Relaxed crystal structures

RbFeCl3 (Cmmm), relaxed in r2SCAN+U+rVV10:
{"group": "Cmmm", "cell": {"a": 6.928, "b": 7.02, "c": 4.978}, "sites": [["Rb", "2a", 0, 0, 0], ["Fe", "2c", 0.5, 0, 0.5], ["Cl", "2b", 0.5, 0, 0], ["Cl", "4f", 0.25, 0.25, 0.5]]}

RbFeCl4 (P21), relaxed in r2SCAN+U+rVV10:
{"group": "P2_1", "cell": {"a": 6.155, "b": 6.959, "c": 8.55, "beta": 109.36}, "sites": [["Rb", "2a", 0.0761, 0, 0.2492], ["Fe", "2a", 0.4596, 0.0044, 0.7662], ["Cl", "2a", 0.1627, 0.4992, 0.1881], ["Cl", "2a", 0.2959, 0.754, 0.6149], ["Cl", "2a", 0.309, 0.258, 0.6143], ["Cl", "2a", 0.4175, 0.0108, 0.0115]]}

Rb4Fe3Cl12 (I4/mmm), relaxed in r2SCAN+U+rVV10:
{"group": "I4/mmm", "cell": {"a": 9.94, "c": 9.866}, "sites": [["Rb", "8f", 0.25, 0.25, 0.25], ["Fe", "2b", 0, 0, 0.5], ["Fe", "4c", 0, 0.5, 0], ["Cl", "4e", 0, 0, 0.2673], ["Cl", "8i", 0.2686, 0, 0], ["Cl", "8j", 0.2418, 0.5, 0], ["Cl", "4d", 0, 0.5, 0.25]]}

Rb4Fe3Cl12 (I4/mmm), relaxed in HSE06:
{"group": "I4/mmm", "cell": {"a": 10.16, "c": 10.052}, "sites": [["Rb", "8f", 0.25, 0.25, 0.25], ["Fe", "2b", 0, 0, 0.5], ["Fe", "4c", 0, 0.5, 0], ["Cl", "4e", 0, 0, 0.2744], ["Cl", "8i", 0.2756, 0, 0], ["Cl", "8j", 0.2375, 0.5, 0], ["Cl", "4d", 0, 0.5, 0.25]]}

RbFeCl4 (R-3m), relaxed in r2SCAN+U+rVV10:
{"group": "R-3m", "cell": {"a": 13.918, "c": 8.512}, "sites": [["Rb", "9d", 0.5, 0, 0.5], ["Fe", "9e", 0.5, 0, 0], ["Cl", "18h", 0.0908, 0.1816, 0.1771], ["Cl", "18g", 0.2505, 0, 0.5]]}

Tl4Fe3Cl12 (I4/mmm), relaxed in r2SCAN+U+rVV10:
{"group": "I4/mmm", "cell": {"a": 9.829, "c": 9.764}, "sites": [["Tl", "8f", 0.25, 0.25, 0.25], ["Fe", "2b", 0, 0, 0.5], ["Fe", "4c", 0, 0.5, 0], ["Cl", "4e", 0, 0, 0.264], ["Cl", "8i", 0.2658, 0, 0], ["Cl", "8j", 0.243, 0.5, 0], ["Cl", "4d", 0, 0.5, 0.25]]}
